Relaxed structures from a DFT study of these cases:
- a Ga vacancy near the interface of amorphous Al2O3 on amorphous InGa3Zn2O8
- a Ga vacancy with added 2 H near the interface of amorphous Al2O3 on amorphous InGa3Zn2O8

They can include metastable forms and reference structures, such as a clean host or a free molecule. Learned potentials proposed many of the starting structures, and made any amorphous part.

A periodic cell (Al52Ga29H2In10O158Zn20, charge -1), relaxed in r2SCAN:
271
Lattice="11 0 0 0 11 0 0 0 25.3497" pbc="T T T"
Ga 8.357 3.885 0.23
O 7.85 9.352 0.234
O 0.272 9.883 0.275
In 2.501 3.882 0.436
Zn 7.553 0.311 0.711
Zn 3.594 0.665 0.685
O 5.609 7.177 0.775
Ga 9.572 9.063 0.934
Ga 5.528 5.216 0.977
Ga 3.404 7.32 1.023
O 5.763 3.173 1.214
O 8.925 5.443 1.176
O 3.668 5.451 1.163
O 1.487 7.704 1.205
In 10.962 6.16 1.26
O 8.981 2.802 1.608
O 2.979 2.277 1.689
Zn 10.928 2.845 1.706
O 3.284 10.085 1.728
O 0.347 0.959 1.756
Zn 1.43 9.699 1.894
O 8.974 10.529 2.131
O 6.268 0.335 2.181
O 9.857 7.768 2.34
O 0.774 4.446 2.351
Ga 6.03 2.078 2.628
O 5.987 5.485 2.819
Zn 8.289 6.383 2.795
O 3.896 7.8 2.798
O 7.245 7.976 3.132
Ga 10.276 0.348 3.161
Zn 8.701 3.655 3.278
Ga 5.598 7.272 3.322
Ga 2.819 2.001 3.473
Ga 3.829 9.836 3.456
In 7.278 9.997 3.478
O 0.373 9.804 3.596
O 7.288 2.429 3.932
O 4.648 2.51 3.892
Zn 4.782 4.549 3.949
O 0.971 6.696 3.898
Ga 10.72 8.04 3.965
O 2.844 0.325 4.125
Ga 1.283 4.789 4.107
O 10.016 1.847 4.258
O 8.727 5.213 4.319
Zn 2.808 7.12 4.405
O 5.406 9.759 4.39
O 1.754 2.931 4.597
O 3.118 5.184 4.73
O 8.681 10.671 4.908
O 2.95 8.919 5.069
Zn 1.583 10.339 5.133
Ga 8.317 1.51 5.207
O 5.116 7.217 5.158
Ga 5.486 2.422 5.6
O 5.926 4.228 5.638
O 10.024 7.961 5.631
Zn 10.765 2.846 5.841
O 0.546 4.673 5.862
Ga 4.636 8.865 5.994
O 6.671 1.126 6.129
In 7.849 4.959 6.245
Zn 4.839 5.845 6.419
O 8.797 2.833 6.492
In 2.445 3.876 6.621
Zn 10.773 6.312 6.614
In 9.165 9.562 6.683
O 0.507 10.28 6.671
O 4.057 2.457 6.786
O 4.582 10.456 7.009
O 7.116 9.143 7.146
O 0.975 2.38 7.416
O 1.407 7.066 7.384
O 9.241 5.696 7.52
Ga 6.362 10.798 7.453
O 6.377 6.004 7.607
Ga 0.875 8.73 7.748
Zn 1.554 0.523 7.784
O 3.7 5.125 7.809
O 4.27 8.056 7.821
O 8.808 0.195 8.088
Ga 4.481 1.95 8.504
In 8.068 2.202 8.465
O 10.151 8.815 8.485
O 6.162 1.2 8.717
Zn 2.911 6.758 8.708
In 6.305 7.827 8.724
Ga 3.921 9.803 8.703
O 2.058 9.612 8.796
O 3.214 0.746 8.942
Ga 5.519 4.827 8.949
O 7.187 3.998 9.068
Ga 0.379 2.682 9.195
Zn 8.891 5.092 9.313
O 9.662 3.161 9.522
O 5.61 9.737 9.573
O 0.247 0.817 9.68
O 4.556 3.321 9.722
O 1.65 3.885 9.7
Ga 9.596 10.873 9.784
O 5.096 6.359 9.947
O 7.884 7.298 9.989
Ga 9.644 7.825 9.957
Zn 1.918 0.042 10.376
O 10.24 6.158 10.356
O 2.032 7.086 10.485
Zn 6.328 0.26 10.609
O 8.235 0.958 10.573
Ga 3.07 3.306 10.829
H 5.357 6.504 10.893
O 9.867 9.435 10.999
In 1.01 5.371 11.194
O 3.069 9.809 11.273
O 2.404 1.704 11.495
In 9.137 2.572 11.661
Zn 7.806 6.343 11.748
Ga 2.268 8.289 11.849
O 5.287 1.099 12.023
O 0.038 3.458 11.964
O 3.093 4.679 11.987
O 8.295 4.518 12.103
O 5.945 6.859 12.432
Zn 3.655 0.214 12.509
H 4.431 7.503 12.622
Ga 1.046 1.602 12.802
O 10.256 1.076 12.853
Ga 9.891 9.096 12.856
Zn 4.631 5.185 12.989
O 8.495 7.85 12.952
O 0.7 8.335 12.994
O 3.56 7.638 13.086
Ga 6.077 2.063 13.343
O 0.552 5.655 13.272
O 1.946 0.084 13.483
O 5.996 3.885 13.519
Ga 6.732 8.224 13.522
O 7.951 2.195 13.562
Al 0.054 4.047 13.668
O 6.522 10.022 13.713
Al 7.854 4.139 13.78
O 1.236 2.835 14.115
Al 0.712 7.052 14.262
O 9.73 10.013 14.444
Ga 9.452 0.949 14.602
O 9.547 4.021 14.582
O 7.531 5.647 14.767
O 5.482 1.443 15.031
O 4.244 5.732 14.957
Al 3.754 7.548 14.963
O 5.798 7.641 15.101
O 3.375 9.365 15.133
Al 2.001 10.506 15.123
O 2.109 6.783 15.239
Al 6.441 10.903 15.212
O 10.361 7.295 15.333
O 3.209 3.425 15.642
Al 5.903 5.789 15.602
Al 8.801 6.509 15.732
O 8.033 0.407 15.849
Al 2.618 5.103 15.812
O 10.522 1.88 15.929
Al 1.537 2.551 15.865
Al 9.991 9.002 15.957
O 2.308 0.951 16.062
Al 4.749 2.751 16.119
O 8.309 8.232 16.094
O 0.709 9.672 16.052
O 0.817 4.286 16.16
Al 9.896 3.581 16.384
O 5.859 4.134 16.433
O 5.774 9.864 16.47
Al 6.633 8.26 16.703
Al 4.109 9.449 16.752
O 8.151 2.879 16.948
O 9.032 5.192 16.924
O 4.069 7.709 16.969
O 6.722 6.396 17.161
Al 7.368 4.415 17.347
Al 8.043 1.216 17.441
O 4.414 1.943 17.635
O 2.697 5.354 17.577
O 2.964 10.229 17.718
O 1.613 2.533 17.832
Al 1.209 9.65 17.782
Al 2.771 1.06 17.927
Al 2.933 7.004 18.133
O 10.253 9.123 18.102
O 10.361 3.471 18.232
Al 1.24 4.374 18.174
O 1.475 7.982 18.236
O 6.629 0.625 18.328
O 6.904 8.569 18.437
O 9.423 0.813 18.482
O 0.948 0.205 18.622
Al 10.994 1.817 18.555
O 0.188 5.759 18.572
Al 9.542 5.067 18.945
Al 7.315 6.856 18.901
Al 10.821 7.454 18.945
O 7.572 4.797 19.07
O 9.059 6.883 19.081
Al 5.234 1.581 19.191
Al 9.534 10.252 19.348
Al 6.468 10.092 19.373
O 3.501 0.977 19.677
O 4.823 9.376 19.68
O 3.543 6.835 19.766
O 1.941 4.271 20.014
O 6.042 2.939 20.124
O 6.043 6.47 20.086
O 8.037 10.051 20.236
O 0.526 1.895 20.284
Al 1.047 0.154 20.498
Al 6.227 4.728 20.51
O 5.816 0.491 20.625
O 2.193 9.761 20.61
O 9.849 4.72 20.677
O 0.259 7.517 20.671
Al 4.983 7.847 20.654
Al 3.865 10.509 20.674
Al 3.003 5.5 20.769
O 10.504 10.32 20.794
Al 1.384 3.07 21.204
O 4.436 4.625 21.378
Al 6.64 1.856 21.475
Al 0.116 5.841 21.518
Al 1.81 8.152 21.531
O 6.316 8.568 21.673
O 1.876 6.25 21.904
O 3.666 8.187 21.905
Al 7.681 9.557 21.904
O 8.321 2.346 21.985
O 7.257 4.888 22.034
Al 8.95 4.226 22.149
O 2.751 2.46 22.239
O 1.082 0.383 22.301
O 0.49 3.989 22.39
O 3.999 10.943 22.488
Al 10.7 10.162 22.607
Al 4.19 3.413 22.655
O 9.17 9.047 22.739
O 5.691 2.483 22.844
O 9.858 6.04 22.767
O 7.182 0.079 22.878
Al 2.557 0.837 23.046
O 0.889 8.808 23.046
Al 8.504 1.34 23.464
Al 6.638 5.755 23.459
O 5.063 6.374 23.487
Al 4.273 7.896 23.503
Al 5.451 10.787 23.538
Al 9.306 7.464 23.563
O 10.01 0.469 23.891
O 9.315 3.783 23.947
Al 0.083 3.966 24.067
O 7.641 7.094 24.067
O 5.428 9.134 24.185
O 4.08 3.484 24.424
O 2.152 0.564 24.707
O 2.942 7.998 24.657
Al 5.743 2.601 24.767
O 6.679 4.562 24.839
Al 1.114 8.369 24.79
O 5.163 0.867 24.903
O 7.573 1.915 24.872
O 0.959 5.161 25.011
O 10.323 7.686 25.006
O 0.548 2.594 25.089
Al 6.632 8.179 25.09
Al 0.435 0.745 25.231

A periodic cell (Al52Ga29H2In10O158Zn20, charge -1), relaxed in r2SCAN:
271
Lattice="11 0 0 0 11 0 0 0 25.3497" pbc="T T T"
Ga 8.362 3.891 0.238
O 7.864 9.351 0.241
O 0.277 9.89 0.294
In 2.508 3.888 0.432
Zn 7.558 0.305 0.712
Zn 3.595 0.664 0.681
O 5.64 7.182 0.797
Ga 9.582 9.066 0.942
Ga 5.538 5.215 0.961
Ga 3.414 7.327 1.009
O 3.681 5.46 1.15
O 5.78 3.162 1.214
O 8.941 5.451 1.168
In 10.97 6.172 1.243
O 1.5 7.711 1.197
O 8.965 2.806 1.624
O 2.981 2.278 1.678
Zn 10.913 2.856 1.698
O 3.284 10.094 1.734
O 0.349 0.974 1.769
Zn 1.436 9.693 1.912
O 8.983 10.532 2.15
O 6.27 0.317 2.176
O 0.776 4.453 2.324
O 9.868 7.773 2.343
Ga 6.029 2.059 2.624
O 6.003 5.468 2.803
Zn 8.305 6.369 2.795
O 3.915 7.81 2.776
O 7.267 7.966 3.148
Ga 10.288 0.358 3.172
Zn 8.677 3.62 3.31
Ga 5.615 7.259 3.281
Ga 2.816 1.994 3.46
Ga 3.845 9.843 3.458
In 7.29 9.989 3.48
O 0.378 9.813 3.616
O 4.644 2.501 3.875
Zn 4.789 4.54 3.929
O 0.979 6.714 3.876
O 7.267 2.383 3.963
Ga 10.721 8.046 3.976
O 2.847 0.325 4.128
Ga 1.27 4.807 4.073
O 9.995 1.835 4.29
O 8.709 5.193 4.324
Zn 2.828 7.119 4.361
O 5.419 9.776 4.399
O 1.741 2.933 4.571
O 3.112 5.181 4.669
O 8.665 10.639 4.95
O 5.131 7.208 5.125
O 2.97 8.907 5.053
Ga 8.309 1.476 5.25
Zn 1.609 10.321 5.15
Ga 5.494 2.403 5.579
O 5.907 4.217 5.631
O 10.047 7.959 5.653
O 0.528 4.695 5.819
Zn 10.694 2.914 5.86
Ga 4.66 8.852 5.982
O 6.663 1.118 6.175
In 7.812 4.968 6.245
Zn 4.816 5.86 6.399
O 8.766 2.83 6.518
In 2.446 3.846 6.519
O 4.034 2.399 6.731
Zn 10.776 6.305 6.654
In 9.1 9.505 6.714
O 0.592 10.258 6.727
O 4.559 10.446 7.011
O 7.062 9.115 7.208
O 0.946 2.457 7.429
O 9.224 5.667 7.517
O 1.385 7.019 7.506
Ga 6.337 10.781 7.482
O 6.34 6.005 7.61
O 3.659 5.061 7.721
Zn 1.484 0.593 7.769
O 4.234 8.039 7.78
Ga 0.888 8.709 7.809
O 8.789 0.199 8.09
Ga 4.421 1.897 8.451
In 8.023 2.205 8.5
O 10.132 8.806 8.47
O 6.105 1.178 8.748
Ga 3.871 9.768 8.673
Zn 2.94 6.669 8.78
In 6.163 7.781 8.819
O 3.121 0.71 8.887
Ga 5.424 4.811 8.907
O 2.056 9.454 8.978
O 7.103 3.988 9.062
Ga 0.349 2.729 9.198
Zn 8.75 5.141 9.305
O 9.637 3.208 9.548
O 5.51 9.735 9.628
O 0.241 0.848 9.662
O 4.456 3.274 9.671
O 1.591 3.935 9.821
Ga 9.572 10.928 9.791
O 4.834 6.268 9.895
O 7.816 7.297 9.96
Ga 9.541 7.898 9.952
O 10.103 6.219 10.364
Zn 1.901 10.982 10.37
O 8.2 1.002 10.562
Zn 6.26 0.3 10.651
O 2.058 6.907 10.682
Ga 3.024 3.245 10.807
O 9.869 9.486 10.984
In 0.729 5.356 11.252
O 3.025 9.788 11.387
O 2.379 1.669 11.484
In 9.161 2.592 11.68
Zn 4.54 6.189 11.81
Zn 7.863 6.365 11.77
Ga 2.123 8.293 11.884
O 5.259 1.198 12.089
O 0.038 3.492 12.103
O 8.304 4.513 12.076
O 3.367 4.572 12.077
O 6.142 6.95 12.459
Zn 3.64 0.256 12.553
O 10.235 1.036 12.812
Ga 1.01 1.543 12.792
H 4.203 8.394 12.833
O 8.557 7.91 12.938
Ga 9.889 9.173 12.864
H 3.393 4.29 13.005
O 3.581 7.679 13.044
O 0.632 8.331 13.053
Ga 6.076 2.158 13.425
O 0.647 5.657 13.352
O 1.919 0.043 13.494
O 7.956 2.186 13.533
Ga 6.817 8.244 13.608
O 6.089 3.991 13.719
O 6.492 10.034 13.728
Al 7.973 4.148 13.778
Al 0.208 4.05 13.919
O 1.395 2.743 14.06
Al 0.656 7.067 14.373
O 9.727 10.069 14.459
Ga 9.427 0.98 14.6
O 9.575 3.922 14.578
O 7.631 5.653 14.746
Al 5.823 5.391 14.944
O 4.091 5.677 14.855
Al 3.785 7.468 15.006
O 5.483 1.458 15.071
O 5.764 7.522 15.065
O 3.376 9.322 15.127
Al 1.999 10.468 15.132
Al 6.434 10.899 15.24
O 2.08 6.852 15.325
O 10.284 7.304 15.426
O 3.224 3.406 15.676
Al 1.589 2.523 15.839
O 0.813 4.288 15.848
Al 2.599 5.1 15.79
O 8.018 0.45 15.857
O 10.544 1.875 15.923
Al 8.663 6.573 15.91
O 8.223 8.355 16.038
Al 9.941 9.032 15.96
O 2.326 0.915 16.073
O 0.693 9.66 16.053
Al 4.761 2.763 16.169
Al 9.867 3.567 16.384
O 5.835 4.188 16.386
O 5.752 9.825 16.456
Al 6.542 8.16 16.686
Al 4.096 9.424 16.748
O 9.114 5.172 16.945
O 8.125 2.925 16.954
O 4.114 7.684 17
O 7.003 6.418 17.167
Al 7.343 4.528 17.296
Al 8.024 1.257 17.447
O 2.635 5.319 17.569
O 4.411 1.949 17.669
O 2.962 10.204 17.727
O 1.626 2.558 17.792
Al 1.199 9.635 17.776
Al 2.775 1.041 17.927
Al 2.932 6.973 18.12
O 10.258 9.131 18.117
O 10.419 3.474 18.205
O 1.482 7.971 18.241
O 6.619 0.631 18.328
Al 1.289 4.342 18.329
O 6.876 8.565 18.426
O 9.418 0.829 18.474
Al 0.003 1.806 18.522
O 0.961 0.211 18.601
O 0.227 5.734 18.645
Al 9.545 5.053 18.927
Al 7.364 6.889 18.91
Al 10.844 7.449 18.957
O 7.591 4.776 19.067
O 9.101 6.885 19.096
Al 5.231 1.58 19.214
Al 6.463 10.084 19.345
Al 9.527 10.264 19.343
O 3.487 0.968 19.689
O 4.823 9.373 19.69
O 3.555 6.802 19.751
O 6.043 2.935 20.141
O 1.998 4.23 20.059
O 6.069 6.469 20.072
O 8.029 10.042 20.224
O 0.548 1.903 20.254
Al 1.058 0.16 20.483
Al 6.274 4.726 20.488
O 5.813 0.487 20.632
Al 4.997 7.835 20.637
O 2.193 9.758 20.617
O 9.854 4.709 20.671
O 0.262 7.538 20.686
Al 3.867 10.501 20.68
Al 3.031 5.499 20.801
O 10.504 10.346 20.785
Al 1.395 3.035 21.238
O 4.463 4.634 21.407
Al 6.648 1.849 21.481
Al 0.109 5.848 21.501
Al 1.812 8.153 21.535
O 6.318 8.547 21.685
O 1.868 6.24 21.899
O 3.671 8.158 21.894
Al 7.681 9.548 21.895
O 8.332 2.337 21.989
O 7.275 4.885 22.033
Al 8.964 4.213 22.149
O 1.088 0.407 22.287
O 2.772 2.453 22.262
O 0.479 3.961 22.393
O 4.002 10.923 22.497
Al 10.705 10.175 22.595
Al 4.213 3.411 22.666
O 9.178 9.049 22.726
O 9.87 6.04 22.765
O 7.19 0.071 22.875
O 5.705 2.469 22.856
O 0.901 8.83 23.049
Al 2.566 0.826 23.05
Al 8.51 1.329 23.465
Al 6.653 5.755 23.454
O 5.08 6.379 23.524
Al 4.291 7.902 23.494
Al 5.461 10.784 23.539
Al 9.32 7.468 23.556
O 10.02 0.464 23.891
O 9.316 3.786 23.956
Al 0.084 3.965 24.071
O 7.658 7.094 24.066
O 5.444 9.133 24.19
O 4.098 3.486 24.434
O 2.955 8.012 24.648
O 2.149 0.555 24.708
Al 5.755 2.59 24.773
O 6.691 4.561 24.84
Al 1.126 8.387 24.789
O 5.168 0.86 24.905
O 7.584 1.902 24.875
O 0.97 5.162 24.999
O 10.336 7.696 25
O 0.545 2.594 25.095
Al 6.648 8.175 25.089
Al 0.438 0.746 25.24

A periodic cell (Al52Ga29H2In10O158Zn20, charge -1), relaxed in r2SCAN:
271
Lattice="11 0 0 0 11 0 0 0 25.3497" pbc="T T T"
Ga 8.366 3.851 0.241
O 7.885 9.341 0.246
O 0.269 9.888 0.289
In 2.517 3.899 0.425
Zn 7.579 0.29 0.699
Zn 3.599 0.675 0.666
Ga 5.567 5.206 0.946
O 5.797 7.166 0.918
Ga 3.312 7.312 1.028
Ga 9.591 9.049 0.957
O 3.707 5.478 1.13
O 5.79 3.134 1.215
O 8.934 5.415 1.181
In 10.943 6.152 1.215
O 1.454 7.711 1.204
O 8.982 2.768 1.627
O 2.987 2.29 1.666
Zn 10.931 2.847 1.7
O 3.28 10.108 1.717
O 0.367 0.958 1.776
Zn 1.429 9.761 1.904
O 6.288 0.283 2.152
O 9.001 10.519 2.157
O 0.786 4.459 2.307
O 9.882 7.749 2.36
Ga 6.044 2.018 2.614
O 3.925 7.825 2.729
O 6.037 5.413 2.794
Zn 8.329 6.335 2.824
Ga 5.652 7.239 3.12
Ga 10.295 0.352 3.183
O 7.316 7.936 3.243
Zn 8.682 3.564 3.318
Ga 2.824 1.984 3.44
Ga 3.856 9.84 3.432
In 7.315 9.97 3.473
O 0.39 9.811 3.621
O 4.66 2.459 3.871
Zn 4.822 4.486 3.897
O 1.052 6.726 3.895
O 7.276 2.313 3.97
Ga 1.293 4.822 4.046
Ga 10.772 8.034 3.973
O 2.852 0.319 4.106
O 9.997 1.825 4.303
O 8.752 5.138 4.332
Zn 2.925 7.102 4.364
O 5.435 9.823 4.373
O 1.731 2.916 4.54
O 3.143 5.135 4.62
O 5.11 7.209 5.021
O 3.004 8.912 5.038
O 8.69 10.613 4.958
Zn 1.639 10.309 5.142
Ga 8.323 1.441 5.281
Ga 5.517 2.343 5.574
O 5.964 4.156 5.608
O 10.133 7.958 5.676
Zn 10.701 2.932 5.841
O 0.562 4.698 5.797
Ga 4.731 8.878 5.928
O 6.699 1.102 6.234
In 7.857 4.913 6.249
Zn 4.948 5.822 6.273
In 2.48 3.796 6.441
O 8.792 2.804 6.542
O 4.038 2.344 6.707
Zn 10.797 6.277 6.653
In 9.078 9.46 6.711
O 0.624 10.273 6.724
O 4.591 10.461 6.997
O 7.043 9.077 7.159
O 0.951 2.491 7.424
O 9.252 5.636 7.521
O 3.758 4.997 7.578
O 6.363 5.992 7.591
O 1.39 7.006 7.557
Ga 6.361 10.757 7.565
O 4.29 8.061 7.689
Zn 1.456 0.638 7.751
Ga 0.885 8.723 7.768
O 8.71 0.15 8.115
Ga 4.394 1.881 8.447
Zn 3.099 6.639 8.433
In 7.999 2.209 8.524
O 10.142 8.794 8.46
Ga 3.869 9.766 8.631
O 6.082 1.202 8.784
In 6.188 7.769 8.786
O 3.095 0.665 8.854
Ga 5.404 4.807 8.887
O 2.078 9.335 9.007
O 7.081 4 9.086
Ga 0.329 2.775 9.185
Zn 8.737 5.168 9.322
O 5.553 9.751 9.55
O 0.23 0.857 9.616
O 9.615 3.214 9.558
O 4.391 3.289 9.635
O 1.543 4.007 9.807
O 4.703 6.301 9.799
Ga 9.557 10.936 9.803
O 7.837 7.245 9.919
Ga 9.544 7.909 9.968
H 1.63 7.731 10.063
O 10.152 6.238 10.339
Zn 1.881 10.997 10.355
O 8.198 1.018 10.57
Zn 6.251 0.316 10.672
Ga 2.976 3.303 10.795
O 1.88 7.192 10.833
O 9.863 9.493 10.99
In 0.721 5.377 11.32
O 3.037 9.882 11.376
O 2.357 1.714 11.464
In 9.167 2.599 11.702
Zn 4.427 6.471 11.748
Zn 7.865 6.37 11.799
O 3.182 4.738 11.966
O 5.264 1.246 12.078
O 0.04 3.506 12.131
O 8.329 4.528 12.088
Ga 2.216 8.512 12.23
O 6.139 6.987 12.356
Zn 3.663 0.301 12.562
O 10.241 1.037 12.814
Ga 1.012 1.565 12.798
H 3.262 4.532 12.913
O 8.513 7.943 12.924
Ga 9.855 9.188 12.9
O 3.47 7.543 13.068
O 0.601 8.412 13.194
Ga 6.079 2.174 13.437
O 0.597 5.69 13.397
O 1.925 0.05 13.49
O 7.961 2.19 13.541
Ga 6.718 8.281 13.539
O 6.097 4.001 13.715
O 6.491 10.08 13.704
Al 7.972 4.163 13.789
Al 0.201 4.066 13.962
O 1.386 2.752 14.081
Al 0.649 7.085 14.451
O 9.678 10.092 14.485
Ga 9.406 0.994 14.613
O 9.564 3.92 14.599
O 7.62 5.661 14.751
Al 5.809 5.389 14.947
O 4.078 5.648 14.872
Al 3.752 7.451 14.851
O 5.737 7.515 15.017
O 5.465 1.465 15.066
O 3.314 9.296 15.118
Al 1.963 10.469 15.138
Al 6.42 10.903 15.237
O 2.072 6.842 15.4
O 10.253 7.313 15.474
O 3.205 3.4 15.715
Al 2.61 5.104 15.827
O 7.991 0.466 15.869
O 10.529 1.876 15.939
Al 1.578 2.525 15.86
O 0.799 4.288 15.877
Al 8.625 6.587 15.933
Al 9.893 9.043 15.982
O 2.306 0.911 16.078
O 8.179 8.362 16.064
O 0.654 9.673 16.064
Al 4.747 2.758 16.179
Al 9.852 3.567 16.405
O 5.828 4.175 16.387
O 5.716 9.829 16.43
Al 6.466 8.145 16.677
Al 4.063 9.399 16.715
O 8.115 2.923 16.977
O 9.093 5.173 16.959
O 4.183 7.689 17.052
O 6.976 6.411 17.167
Al 7.326 4.523 17.304
Al 8.011 1.255 17.46
O 2.644 5.314 17.606
O 4.4 1.936 17.677
O 2.955 10.192 17.722
O 1.614 2.549 17.809
Al 1.188 9.627 17.776
Al 2.764 1.026 17.929
Al 2.954 6.982 18.12
O 10.247 9.124 18.134
O 10.406 3.468 18.221
O 1.483 7.964 18.241
O 6.606 0.628 18.339
Al 1.286 4.34 18.339
O 6.85 8.568 18.417
O 9.405 0.818 18.488
Al 10.993 1.798 18.531
O 0.956 0.201 18.609
O 0.218 5.726 18.662
Al 9.53 5.052 18.929
Al 7.35 6.902 18.902
Al 10.84 7.445 18.955
O 7.576 4.775 19.076
O 9.088 6.885 19.097
Al 5.217 1.578 19.221
Al 6.452 10.08 19.336
Al 9.511 10.252 19.355
O 3.475 0.96 19.7
O 4.828 9.372 19.734
O 3.546 6.81 19.771
O 6.016 2.949 20.144
O 2 4.22 20.07
O 6.068 6.479 20.082
O 8.009 10.015 20.235
O 0.541 1.891 20.262
Al 1.055 0.148 20.485
Al 6.274 4.736 20.488
O 5.809 0.499 20.646
O 2.195 9.745 20.634
O 9.839 4.706 20.674
O 0.254 7.537 20.687
Al 4.987 7.829 20.659
Al 3.863 10.503 20.694
Al 3.022 5.498 20.807
O 10.494 10.343 20.792
Al 1.395 3.021 21.241
O 4.459 4.66 21.441
Al 6.635 1.867 21.476
Al 0.098 5.845 21.488
Al 1.81 8.138 21.54
O 6.299 8.522 21.747
O 1.851 6.229 21.903
O 3.666 8.122 21.929
Al 7.667 9.528 21.907
O 8.321 2.33 21.99
O 7.269 4.884 22.04
Al 8.961 4.208 22.154
O 1.088 0.397 22.291
O 2.776 2.443 22.267
O 0.47 3.939 22.391
O 4.003 10.903 22.513
Al 10.701 10.166 22.594
Al 4.21 3.41 22.671
O 9.176 9.039 22.726
O 9.877 6.029 22.769
O 7.189 0.043 22.898
O 5.706 2.476 22.861
Al 2.566 0.815 23.052
O 0.893 8.82 23.053
Al 8.501 1.309 23.456
Al 6.658 5.747 23.468
Al 9.325 7.46 23.548
Al 4.293 7.898 23.528
Al 5.464 10.758 23.553
O 5.094 6.385 23.653
O 10.017 0.459 23.888
O 9.316 3.784 23.959
Al 0.083 3.957 24.065
O 7.672 7.08 24.067
O 5.439 9.12 24.247
O 4.101 3.483 24.439
O 2.142 0.553 24.709
O 2.941 8.011 24.669
Al 5.761 2.583 24.77
O 6.701 4.535 24.839
Al 1.108 8.39 24.79
O 5.17 0.857 24.9
O 7.593 1.895 24.873
O 0.978 5.157 24.987
O 10.329 7.686 25.002
O 0.536 2.59 25.1
Al 6.674 8.155 25.104
Al 0.429 0.746 25.228
